Relaxed structures from a DFT study of Ta in place of Al at the 180° domain wall on (10-10) in wurtzite AlN

They can include metastable forms and reference structures, such as a clean host or a free molecule. Learned potentials proposed many of the starting structures, and made any amorphous part.

The defect with the wall at one place (Al215N216Ta, charge +2), relaxed in r2SCAN+rVV10:
432
Lattice="14.9181 0 0 0 12.4148 0 -0.0006 1.5534 24.2525" pbc="T T T"
N 2.711 2.243 0.938
Al 4.631 2.243 0.942
N 7.682 2.243 0.938
Al 9.602 2.243 0.942
N 12.656 2.243 0.939
Al 14.576 2.243 0.942
N 2.712 5.346 0.938
Al 4.631 5.346 0.942
N 7.682 5.346 0.938
Al 9.601 5.346 0.942
N 12.656 5.346 0.938
Al 14.576 5.346 0.941
N 2.711 8.45 0.938
Al 4.631 8.45 0.942
Al 9.602 8.45 0.942
N 12.656 8.45 0.939
Al 14.576 8.449 0.941
N 7.682 8.45 0.938
N 2.711 11.554 0.938
Al 4.631 11.554 0.942
N 7.682 11.554 0.938
Al 9.602 11.554 0.942
N 12.656 11.554 0.939
Al 14.576 11.554 0.941
N 0.242 0.691 1.809
Al 2.13 0.691 1.795
N 5.213 0.691 1.811
Al 7.1 0.691 1.796
N 10.186 0.691 1.811
Al 12.073 0.691 1.795
N 0.242 3.795 1.809
Al 2.13 3.795 1.796
N 5.213 3.795 1.812
Al 7.1 3.795 1.797
N 10.185 3.795 1.811
Al 12.072 3.795 1.795
N 0.242 6.898 1.809
Al 2.13 6.898 1.796
N 5.213 6.898 1.812
Al 7.1 6.898 1.797
N 10.185 6.898 1.811
Al 12.072 6.898 1.795
N 0.242 10.002 1.809
Al 2.13 10.002 1.795
N 5.213 10.002 1.811
Al 7.1 10.002 1.796
N 10.186 10.002 1.811
Al 12.073 10.002 1.795
N 2.721 0.692 3.6
Al 4.618 0.692 3.602
N 7.692 0.691 3.6
Al 9.587 0.692 3.6
N 12.666 0.691 3.599
Al 14.562 0.693 3.596
N 2.721 3.796 3.599
Al 4.617 3.795 3.603
N 7.691 3.795 3.6
Al 9.587 3.796 3.601
N 12.666 3.796 3.598
Al 14.561 3.797 3.597
N 2.721 6.897 3.599
Al 4.617 6.898 3.603
N 7.691 6.898 3.6
Al 9.587 6.897 3.601
N 12.666 6.898 3.598
Al 14.561 6.896 3.597
N 2.721 10.001 3.6
Al 4.618 10.002 3.602
N 7.692 10.002 3.6
Al 9.587 10.001 3.6
N 12.666 10.002 3.599
Al 14.562 10.001 3.596
N 0.235 2.245 4.489
Al 2.132 2.245 4.478
N 5.206 2.243 4.497
Al 7.101 2.244 4.481
N 10.178 2.243 4.494
Al 12.072 2.245 4.476
N 0.234 5.347 4.495
Al 2.131 5.347 4.482
N 5.205 5.347 4.498
Al 7.101 5.347 4.483
N 10.178 5.347 4.495
Al 12.073 5.347 4.479
N 0.236 8.448 4.489
Al 2.132 8.448 4.478
Al 7.101 8.45 4.481
N 10.177 8.45 4.494
Al 12.072 8.448 4.476
N 5.205 8.451 4.497
N 0.236 11.554 4.489
Al 2.133 11.554 4.475
N 5.206 11.554 4.497
Al 7.102 11.554 4.479
N 10.178 11.554 4.494
Al 12.072 11.554 4.475
N 2.729 2.245 6.284
Al 4.619 2.245 6.29
N 7.697 2.244 6.284
Al 9.583 2.247 6.284
N 12.671 2.245 6.279
Al 14.555 2.253 6.271
N 2.726 5.347 6.287
Al 4.615 5.347 6.291
N 7.698 5.347 6.285
Al 9.584 5.347 6.286
N 12.672 5.347 6.282
Al 14.557 5.347 6.284
N 2.729 8.448 6.284
Al 4.619 8.448 6.29
N 7.697 8.45 6.284
Al 9.583 8.447 6.284
N 12.671 8.449 6.279
Al 14.555 8.441 6.271
N 2.732 11.554 6.284
Al 4.624 11.554 6.289
N 7.697 11.554 6.283
Al 9.582 11.554 6.282
N 12.67 11.554 6.283
Al 14.555 11.554 6.269
N 0.226 0.694 7.135
Al 2.152 0.693 7.127
Al 7.12 0.692 7.143
Al 12.078 0.696 7.128
Al 2.145 3.796 7.145
Al 7.115 3.796 7.147
Al 12.084 3.797 7.14
Al 2.145 6.898 7.144
Al 7.116 6.898 7.147
Al 12.084 6.896 7.14
N 0.226 9.999 7.135
Al 2.152 10.001 7.127
Al 7.12 10.002 7.143
Al 12.078 9.998 7.128
N 5.196 0.691 7.166
N 10.164 0.692 7.153
N 0.222 3.794 7.158
N 5.194 3.795 7.163
N 10.167 3.795 7.157
N 0.222 6.9 7.158
N 5.194 6.899 7.163
N 10.167 6.899 7.157
N 5.196 10.002 7.166
N 10.164 10.002 7.153
Al 0.321 0.747 8.974
N 2.225 0.692 9.033
Al 5.317 0.697 9.034
N 7.23 0.689 9.032
Al 10.256 0.703 9.02
N 12.188 0.703 9.019
Al 0.318 3.807 9.024
N 2.235 3.793 9.035
Al 5.3 3.798 9.033
N 7.216 3.795 9.033
Al 10.264 3.801 9.027
N 12.188 3.798 9.026
Al 0.318 6.887 9.024
N 2.235 6.901 9.035
Al 5.3 6.896 9.033
N 7.216 6.899 9.033
Al 10.264 6.893 9.027
N 12.188 6.896 9.026
Al 0.321 9.947 8.974
N 2.225 10.002 9.033
Al 5.317 9.997 9.034
N 7.231 10.005 9.032
Al 10.256 9.991 9.02
N 12.188 9.991 9.02
Al 2.859 11.554 9.822
Al 12.686 11.554 9.848
N 14.63 11.554 9.837
N 4.716 2.24 9.909
Al 7.802 2.248 9.891
N 9.691 2.247 9.905
N 14.652 2.242 9.912
Al 2.835 2.25 9.886
Al 12.755 2.255 9.887
Al 2.826 5.347 9.891
N 4.711 5.347 9.908
Al 7.798 5.347 9.893
N 9.687 5.347 9.907
Al 12.762 5.347 9.891
N 14.654 5.347 9.913
Al 2.835 8.444 9.886
Al 7.803 8.446 9.891
N 9.691 8.447 9.905
Al 12.755 8.439 9.887
N 4.716 8.454 9.909
N 14.652 8.452 9.912
N 4.718 11.554 9.911
Al 7.816 11.554 9.891
N 9.716 11.554 9.907
N 2.23 2.242 11.696
Al 5.33 2.249 11.697
N 7.221 2.24 11.696
Al 0.35 2.319 11.683
Al 10.274 2.258 11.696
N 12.179 2.255 11.691
Al 0.339 5.347 11.702
N 2.231 5.347 11.695
Al 5.318 5.347 11.698
N 7.21 5.347 11.695
Al 10.279 5.347 11.699
N 12.177 5.347 11.693
Al 0.351 8.375 11.683
Al 5.33 8.445 11.697
Al 10.274 8.437 11.696
N 12.179 8.439 11.691
N 2.23 8.453 11.695
N 7.221 8.454 11.696
Ta 0.271 11.555 11.698
N 2.214 11.555 11.696
Al 5.34 11.554 11.7
N 7.229 11.554 11.694
Al 10.287 11.555 11.699
N 12.245 11.554 11.694
Al 2.832 3.807 12.597
N 4.724 3.792 12.59
Al 7.797 3.799 12.595
N 9.696 3.797 12.595
Al 12.756 3.808 12.599
N 14.659 3.806 12.603
Al 2.833 6.887 12.597
N 4.724 6.902 12.59
Al 7.797 6.895 12.595
N 9.696 6.897 12.595
Al 12.756 6.886 12.599
N 14.659 6.888 12.603
Al 2.861 9.95 12.623
N 14.644 9.949 12.627
N 4.729 10.007 12.589
Al 7.813 10.001 12.593
N 9.725 10.004 12.592
Al 12.68 9.965 12.616
N 4.729 13.102 12.589
Al 7.813 13.108 12.593
N 9.725 13.105 12.592
Al 12.681 13.144 12.616
Al 2.861 13.159 12.623
N 14.643 13.161 12.627
Al 0.339 3.805 14.401
N 2.235 3.794 14.382
Al 5.316 3.797 14.389
N 7.21 3.796 14.384
Al 10.279 3.799 14.393
N 12.18 3.796 14.387
Al 0.339 6.889 14.401
N 2.235 6.901 14.382
Al 5.316 6.897 14.389
N 7.211 6.899 14.384
Al 10.279 6.896 14.393
N 12.18 6.898 14.386
N 2.231 10.003 14.382
Al 5.329 10.002 14.394
N 7.222 10.003 14.38
Al 10.273 9.999 14.406
N 12.181 10 14.399
N 2.231 13.106 14.382
Al 5.329 13.107 14.394
N 7.222 13.106 14.38
Al 10.273 13.11 14.406
N 12.181 13.109 14.399
Al 0.35 9.979 14.472
Al 0.35 13.13 14.472
N 4.724 2.24 15.276
Al 7.799 2.248 15.288
N 9.697 2.246 15.285
Al 2.833 2.255 15.296
Al 12.759 2.256 15.302
N 14.661 2.256 15.295
Al 2.827 5.347 15.289
N 4.721 5.347 15.277
Al 7.796 5.347 15.287
N 9.694 5.348 15.283
Al 12.764 5.347 15.294
N 14.664 5.347 15.288
Al 2.833 8.44 15.296
Al 7.799 8.447 15.288
N 9.697 8.448 15.285
Al 12.759 8.438 15.302
N 14.661 8.438 15.295
N 4.724 8.454 15.276
Al 2.839 11.555 15.295
N 4.727 11.554 15.275
Al 7.802 11.555 15.289
N 9.7 11.555 15.286
Al 12.758 11.555 15.302
N 14.665 11.555 15.279
N 2.232 2.243 17.072
Al 5.312 2.244 17.081
N 7.208 2.243 17.071
Al 10.278 2.246 17.087
N 12.177 2.245 17.08
Al 0.336 2.253 17.1
Al 0.335 5.347 17.088
N 2.232 5.348 17.072
Al 5.31 5.347 17.078
N 7.206 5.348 17.072
Al 10.278 5.347 17.083
N 12.177 5.348 17.076
Al 0.336 8.442 17.1
Al 10.278 8.449 17.087
N 12.178 8.45 17.08
N 2.232 8.451 17.072
Al 5.312 8.451 17.081
N 7.208 8.452 17.071
Al 0.336 11.555 17.1
N 2.232 11.555 17.068
Al 5.314 11.555 17.082
N 7.209 11.555 17.071
Al 10.28 11.555 17.089
N 12.181 11.555 17.079
Al 2.824 3.798 17.977
N 4.719 3.795 17.965
Al 7.794 3.797 17.975
N 9.691 3.797 17.971
Al 12.764 3.799 17.982
N 14.662 3.799 17.976
Al 2.824 6.897 17.977
N 4.719 6.9 17.965
Al 7.794 6.898 17.975
N 9.691 6.898 17.971
Al 12.764 6.896 17.982
N 14.662 6.896 17.976
Al 2.825 10.002 17.977
N 4.72 10.004 17.965
Al 7.796 10.002 17.975
N 9.693 10.003 17.971
Al 12.764 10.001 17.982
N 14.664 10.001 17.97
Al 2.825 13.108 17.977
N 4.719 13.106 17.965
Al 7.796 13.107 17.975
N 9.693 13.107 17.971
Al 12.764 13.109 17.982
N 14.664 13.108 17.97
Al 0.333 3.797 19.775
N 2.231 3.796 19.76
Al 5.306 3.796 19.767
N 7.204 3.796 19.76
Al 10.276 3.796 19.771
N 12.175 3.796 19.765
Al 0.333 6.898 19.775
N 2.231 6.899 19.76
Al 5.306 6.899 19.767
N 7.204 6.9 19.76
Al 10.276 6.899 19.771
N 12.175 6.899 19.765
Al 0.333 10.002 19.773
N 2.231 10.004 19.759
Al 5.307 10.003 19.767
N 7.204 10.004 19.759
Al 10.277 10.003 19.771
N 12.177 10.003 19.765
Al 0.333 13.108 19.773
N 2.231 13.106 19.759
Al 5.307 13.107 19.767
N 7.204 13.107 19.76
Al 10.277 13.107 19.771
N 12.177 13.107 19.765
Al 2.824 2.244 20.655
N 4.718 2.244 20.654
Al 7.795 2.244 20.655
N 9.69 2.244 20.657
Al 12.767 2.245 20.659
N 14.663 2.244 20.657
Al 2.824 5.348 20.655
N 4.718 5.348 20.654
Al 7.795 5.348 20.655
N 9.689 5.348 20.658
Al 12.767 5.348 20.659
N 14.662 5.348 20.66
Al 2.824 8.451 20.655
N 4.718 8.452 20.654
Al 7.795 8.451 20.654
N 9.69 8.451 20.657
Al 12.767 8.451 20.658
N 14.663 8.451 20.657
Al 2.824 11.555 20.655
N 4.718 11.555 20.654
Al 7.795 11.555 20.655
N 9.69 11.555 20.657
Al 12.767 11.555 20.658
N 14.663 11.555 20.656
N 2.224 2.244 22.444
N 7.196 2.244 22.444
N 12.168 2.244 22.447
N 2.224 5.348 22.445
N 7.196 5.348 22.444
N 12.168 5.348 22.448
N 2.224 8.452 22.444
N 7.196 8.452 22.444
N 12.168 8.451 22.447
N 2.224 11.555 22.444
N 7.196 11.555 22.444
N 12.168 11.555 22.447
Al 0.336 2.244 22.459
Al 5.309 2.244 22.456
Al 10.28 2.244 22.459
Al 0.337 5.348 22.46
Al 5.309 5.348 22.456
Al 10.28 5.348 22.459
Al 0.337 8.451 22.459
Al 5.309 8.451 22.456
Al 10.28 8.451 22.459
Al 0.337 11.555 22.458
Al 5.309 11.555 22.456
Al 10.281 11.555 22.459
Al 2.808 3.796 23.313
N 4.727 3.796 23.317
Al 7.779 3.796 23.313
N 9.699 3.796 23.318
Al 12.752 3.796 23.314
N 14.672 3.796 23.318
Al 2.808 6.9 23.312
N 4.727 6.9 23.317
Al 7.779 6.9 23.312
N 9.699 6.9 23.318
Al 12.752 6.9 23.314
N 14.672 6.9 23.318
Al 2.808 10.003 23.312
N 4.727 10.003 23.317
Al 7.779 10.003 23.312
N 9.699 10.003 23.318
Al 12.752 10.003 23.314
N 14.672 10.003 23.317
Al 2.808 13.107 23.312
N 4.727 13.107 23.317
Al 7.78 13.107 23.312
N 9.699 13.107 23.318
Al 12.752 13.107 23.314
N 14.672 13.107 23.317

The defect with the wall at one place (Al215N216Ta, charge +2), relaxed in r2SCAN+rVV10:
432
Lattice="14.9181 0 0 0 12.4148 0 -0.0006 1.5534 24.2525" pbc="T T T"
N 2.714 2.243 0.938
Al 4.634 2.243 0.941
N 7.684 2.243 0.939
Al 9.604 2.243 0.943
N 12.658 2.243 0.94
Al 14.578 2.243 0.941
N 2.714 5.346 0.937
Al 4.634 5.346 0.941
N 7.685 5.346 0.939
Al 9.604 5.346 0.943
N 12.658 5.346 0.939
Al 14.578 5.347 0.94
N 2.713 8.45 0.938
Al 4.633 8.45 0.941
Al 9.604 8.45 0.943
N 12.658 8.45 0.939
Al 14.578 8.449 0.94
N 7.685 8.45 0.939
N 2.713 11.554 0.938
Al 4.633 11.554 0.941
N 7.685 11.554 0.939
Al 9.604 11.554 0.942
N 12.658 11.554 0.94
Al 14.578 11.554 0.94
N 0.245 0.691 1.808
Al 2.132 0.691 1.796
N 5.216 0.691 1.811
Al 7.103 0.691 1.798
N 10.188 0.691 1.812
Al 12.075 0.691 1.797
N 0.245 3.795 1.808
Al 2.132 3.795 1.796
N 5.216 3.795 1.811
Al 7.104 3.795 1.798
N 10.188 3.794 1.812
Al 12.075 3.795 1.797
N 0.245 6.898 1.808
Al 2.132 6.898 1.796
N 5.216 6.898 1.811
Al 7.104 6.898 1.798
N 10.188 6.898 1.812
Al 12.075 6.898 1.797
N 0.245 10.002 1.808
Al 2.132 10.002 1.796
N 5.216 10.002 1.811
Al 7.103 10.002 1.798
N 10.188 10.002 1.812
Al 12.075 10.002 1.797
N 2.724 0.692 3.6
Al 4.619 0.692 3.6
N 7.694 0.691 3.601
Al 9.589 0.691 3.601
N 12.669 0.691 3.6
Al 14.563 0.692 3.594
N 2.724 3.796 3.598
Al 4.62 3.796 3.6
N 7.695 3.795 3.601
Al 9.589 3.795 3.601
N 12.669 3.795 3.599
Al 14.563 3.797 3.595
N 2.724 6.897 3.598
Al 4.62 6.897 3.6
N 7.695 6.898 3.601
Al 9.589 6.898 3.601
N 12.669 6.898 3.599
Al 14.563 6.896 3.595
N 2.724 10.001 3.599
Al 4.619 10.001 3.6
N 7.694 10.002 3.601
Al 9.589 10.002 3.6
N 12.669 10.002 3.6
Al 14.564 10.001 3.594
N 0.239 2.245 4.487
Al 2.138 2.245 4.481
N 5.209 2.243 4.496
Al 7.108 2.243 4.487
N 10.181 2.242 4.497
Al 12.078 2.245 4.482
N 0.238 5.347 4.495
Al 2.137 5.347 4.485
N 5.209 5.347 4.497
Al 7.108 5.347 4.488
N 10.182 5.347 4.496
Al 12.079 5.347 4.485
N 0.239 8.448 4.487
Al 2.138 8.448 4.481
Al 7.108 8.45 4.487
Al 12.078 8.449 4.482
N 5.209 8.45 4.496
N 10.181 8.451 4.497
N 0.239 11.554 4.488
Al 2.138 11.554 4.48
N 5.208 11.554 4.496
Al 7.107 11.554 4.485
N 10.181 11.554 4.497
Al 12.078 11.554 4.481
N 2.725 2.247 6.285
Al 4.626 2.247 6.282
N 7.692 2.243 6.289
Al 9.589 2.245 6.283
N 12.669 2.245 6.284
Al 14.565 2.255 6.264
N 2.723 5.347 6.287
Al 4.623 5.347 6.284
N 7.694 5.347 6.289
Al 9.591 5.347 6.283
N 12.669 5.347 6.286
Al 14.567 5.347 6.279
N 2.725 8.447 6.285
Al 4.626 8.447 6.282
Al 9.589 8.448 6.283
N 12.669 8.449 6.284
Al 14.565 8.438 6.264
N 7.692 8.451 6.289
N 2.724 11.554 6.288
Al 4.626 11.554 6.282
N 7.691 11.554 6.288
Al 9.587 11.554 6.281
N 12.668 11.554 6.286
Al 14.564 11.554 6.264
N 0.243 0.696 7.16
Al 2.139 0.697 7.151
N 5.206 0.692 7.186
Al 7.104 0.692 7.169
N 10.176 0.69 7.186
Al 12.065 0.694 7.153
N 0.237 3.794 7.184
Al 2.134 3.798 7.168
N 5.207 3.795 7.186
Al 7.102 3.796 7.172
N 10.18 3.794 7.184
Al 12.073 3.797 7.167
N 0.237 6.899 7.184
Al 2.134 6.896 7.168
N 5.207 6.898 7.186
Al 7.102 6.897 7.172
N 10.18 6.899 7.184
Al 12.073 6.896 7.167
N 0.243 9.997 7.16
Al 2.139 9.996 7.151
N 5.206 10.002 7.186
Al 7.104 10.002 7.169
N 10.176 10.004 7.186
Al 12.065 9.999 7.153
Al 14.541 0.754 8.906
Al 14.541 9.939 8.906
N 2.726 0.698 8.972
Al 4.632 0.7 8.976
N 7.698 0.687 8.975
Al 9.585 0.693 8.976
N 12.676 0.697 8.961
N 2.73 3.795 8.973
Al 4.623 3.798 8.979
N 7.698 3.794 8.973
Al 9.583 3.798 8.973
N 12.675 3.796 8.97
Al 14.559 3.808 8.97
N 2.73 6.898 8.973
Al 4.623 6.895 8.979
N 7.698 6.899 8.973
Al 9.583 6.895 8.973
N 12.675 6.898 8.97
Al 14.559 6.886 8.97
N 2.726 9.996 8.972
Al 4.632 9.994 8.976
N 7.698 10.007 8.975
Al 9.585 10.001 8.976
N 12.676 9.996 8.961
N 0.227 2.241 9.848
Al 7.122 2.244 9.838
N 10.167 2.243 9.845
Al 2.156 2.254 9.835
Al 12.078 2.252 9.828
Al 2.152 5.347 9.839
Al 7.118 5.347 9.839
N 10.166 5.347 9.845
Al 12.082 5.347 9.835
Al 2.156 8.439 9.835
Al 7.122 8.449 9.838
Al 12.078 8.441 9.828
N 0.227 8.453 9.848
N 10.167 8.451 9.845
N 0.207 11.554 9.766
Al 2.212 11.554 9.785
Al 7.113 11.554 9.836
Al 12.09 11.554 9.8
N 5.196 2.244 9.853
N 0.228 5.347 9.852
N 5.196 5.347 9.851
N 5.196 8.45 9.853
N 5.175 11.554 9.86
N 10.194 11.554 9.855
N 2.23 2.246 11.724
Al 5.31 2.245 11.727
N 7.227 2.237 11.721
Al 0.328 2.324 11.712
Al 10.257 2.258 11.717
N 12.188 2.258 11.711
Al 0.324 5.347 11.727
N 2.241 5.347 11.722
Al 5.301 5.347 11.726
N 7.218 5.347 11.72
Al 10.259 5.347 11.722
N 12.181 5.347 11.715
Al 0.328 8.37 11.712
N 2.23 8.448 11.724
Al 5.31 8.449 11.727
Al 10.257 8.437 11.717
N 12.188 8.436 11.711
N 7.227 8.457 11.721
Ta 0.195 11.555 11.7
N 2.165 11.554 11.732
Al 5.323 11.555 11.733
N 7.23 11.555 11.717
Al 10.283 11.554 11.717
N 12.322 11.554 11.697
Al 2.834 3.806 12.594
N 4.715 3.791 12.595
Al 7.797 3.798 12.589
N 9.685 3.796 12.597
Al 12.757 3.811 12.592
N 14.648 3.813 12.608
Al 2.834 6.888 12.594
N 4.715 6.903 12.595
Al 7.797 6.897 12.589
N 9.685 6.898 12.597
Al 12.757 6.883 12.592
N 14.648 6.881 12.608
N 14.638 9.926 12.633
Al 2.84 9.955 12.62
N 4.703 10.01 12.591
Al 7.817 10.004 12.585
N 9.723 10.009 12.591
Al 12.692 9.955 12.616
N 4.703 13.099 12.591
Al 7.817 13.105 12.585
N 9.723 13.1 12.591
Al 2.84 13.154 12.62
Al 12.692 13.154 12.616
N 14.638 13.183 12.634
Al 0.338 3.806 14.407
N 2.232 3.794 14.384
Al 5.316 3.797 14.395
N 7.208 3.795 14.383
Al 10.278 3.798 14.396
N 12.176 3.796 14.385
Al 0.338 6.888 14.407
N 2.232 6.9 14.384
Al 5.316 6.897 14.395
N 7.208 6.899 14.383
Al 10.278 6.896 14.396
N 12.176 6.899 14.385
N 2.227 10.002 14.388
Al 5.324 10.003 14.397
N 7.217 10.004 14.376
Al 10.274 10 14.41
N 12.177 10 14.398
N 2.227 13.107 14.388
Al 5.324 13.107 14.397
N 7.217 13.106 14.376
Al 10.274 13.109 14.41
N 12.177 13.109 14.398
Al 0.349 9.977 14.476
Al 0.349 13.132 14.476
N 4.722 2.24 15.277
Al 7.793 2.247 15.285
N 9.693 2.245 15.283
Al 2.829 2.256 15.296
Al 12.755 2.258 15.301
N 14.657 2.258 15.298
Al 2.823 5.347 15.289
N 4.718 5.347 15.279
Al 7.793 5.347 15.286
N 9.691 5.347 15.282
Al 12.76 5.347 15.292
N 14.66 5.347 15.291
Al 2.829 8.439 15.296
Al 7.794 8.448 15.285
N 9.693 8.449 15.283
Al 12.755 8.437 15.301
N 14.657 8.436 15.298
N 4.722 8.454 15.277
Al 2.833 11.555 15.296
N 4.724 11.555 15.276
Al 7.796 11.555 15.286
N 9.696 11.555 15.285
Al 12.755 11.555 15.3
N 14.662 11.555 15.276
N 2.231 2.244 17.074
Al 5.31 2.244 17.081
N 7.206 2.243 17.07
Al 10.275 2.246 17.086
N 12.174 2.245 17.08
Al 0.334 2.253 17.101
Al 0.333 5.348 17.09
N 2.231 5.348 17.073
Al 5.309 5.348 17.08
N 7.204 5.348 17.071
Al 10.276 5.348 17.083
N 12.175 5.347 17.076
Al 0.334 8.441 17.101
Al 10.275 8.449 17.086
N 12.174 8.45 17.08
N 2.23 8.451 17.074
Al 5.31 8.451 17.081
N 7.206 8.452 17.07
Al 0.334 11.555 17.099
N 2.229 11.555 17.07
Al 5.312 11.555 17.083
N 7.207 11.555 17.07
Al 10.277 11.555 17.089
N 12.178 11.555 17.078
Al 2.822 3.798 17.977
N 4.718 3.795 17.966
Al 7.792 3.796 17.974
N 9.689 3.796 17.971
Al 12.762 3.799 17.982
N 14.66 3.799 17.977
Al 2.822 6.897 17.977
N 4.718 6.9 17.966
Al 7.792 6.899 17.974
N 9.689 6.899 17.971
Al 12.762 6.896 17.982
N 14.66 6.896 17.977
Al 2.823 10.002 17.977
N 4.718 10.004 17.965
Al 7.794 10.002 17.974
N 9.691 10.003 17.97
Al 12.762 10.001 17.981
N 14.662 10.002 17.969
Al 2.823 13.108 17.977
N 4.718 13.106 17.966
Al 7.793 13.107 17.974
N 9.691 13.107 17.97
Al 12.762 13.109 17.981
N 14.662 13.108 17.969
Al 0.332 3.798 19.775
N 2.23 3.796 19.761
Al 5.306 3.796 19.767
N 7.203 3.796 19.76
Al 10.275 3.796 19.77
N 12.174 3.796 19.765
Al 0.332 6.898 19.775
N 2.23 6.899 19.761
Al 5.306 6.899 19.767
N 7.203 6.9 19.76
Al 10.275 6.899 19.77
N 12.174 6.899 19.765
Al 0.332 10.003 19.773
N 2.23 10.004 19.76
Al 5.306 10.003 19.767
N 7.204 10.003 19.759
Al 10.276 10.003 19.771
N 12.176 10.003 19.764
Al 0.332 13.107 19.773
N 2.23 13.107 19.76
Al 5.306 13.107 19.767
N 7.204 13.107 19.759
Al 10.276 13.107 19.771
N 12.176 13.107 19.764
Al 2.823 2.244 20.655
N 4.717 2.244 20.654
Al 7.795 2.244 20.654
N 9.69 2.244 20.657
Al 12.767 2.245 20.658
N 14.662 2.244 20.657
Al 2.824 5.348 20.656
N 4.718 5.348 20.654
Al 7.794 5.348 20.654
N 9.689 5.348 20.658
Al 12.766 5.348 20.659
N 14.662 5.348 20.66
Al 2.823 8.451 20.655
N 4.718 8.452 20.654
Al 7.795 8.451 20.654
N 9.689 8.451 20.657
Al 12.767 8.451 20.658
N 14.662 8.451 20.657
Al 2.823 11.555 20.655
N 4.717 11.555 20.654
Al 7.795 11.555 20.654
N 9.69 11.555 20.657
Al 12.767 11.555 20.658
N 14.662 11.555 20.656
N 2.224 2.244 22.445
N 7.197 2.244 22.444
N 12.169 2.244 22.447
N 2.225 5.348 22.445
N 7.197 5.348 22.445
N 12.168 5.348 22.448
N 2.224 8.452 22.444
N 7.197 8.452 22.444
N 12.169 8.452 22.447
N 2.224 11.555 22.444
N 7.197 11.555 22.444
N 12.169 11.555 22.447
Al 0.337 2.244 22.458
Al 5.31 2.244 22.456
Al 10.281 2.244 22.458
Al 0.337 5.348 22.46
Al 5.31 5.348 22.456
Al 10.281 5.348 22.458
Al 0.337 8.452 22.458
Al 5.31 8.452 22.456
Al 10.281 8.451 22.458
Al 0.337 11.555 22.458
Al 5.31 11.555 22.456
Al 10.281 11.555 22.458
Al 2.809 3.796 23.313
N 4.728 3.796 23.316
Al 7.781 3.796 23.313
N 9.7 3.796 23.319
Al 12.753 3.796 23.314
N 14.673 3.796 23.318
Al 2.81 6.9 23.312
N 4.729 6.9 23.316
Al 7.781 6.9 23.313
N 9.7 6.9 23.319
Al 12.752 6.9 23.314
N 14.673 6.9 23.317
Al 2.809 10.003 23.312
N 4.729 10.004 23.316
Al 7.781 10.003 23.313
N 9.7 10.004 23.318
Al 12.753 10.003 23.314
N 14.673 10.004 23.317
Al 2.809 13.107 23.312
N 4.728 13.107 23.316
Al 7.781 13.107 23.313
N 9.7 13.107 23.318
Al 12.753 13.107 23.314
N 14.673 13.107 23.317
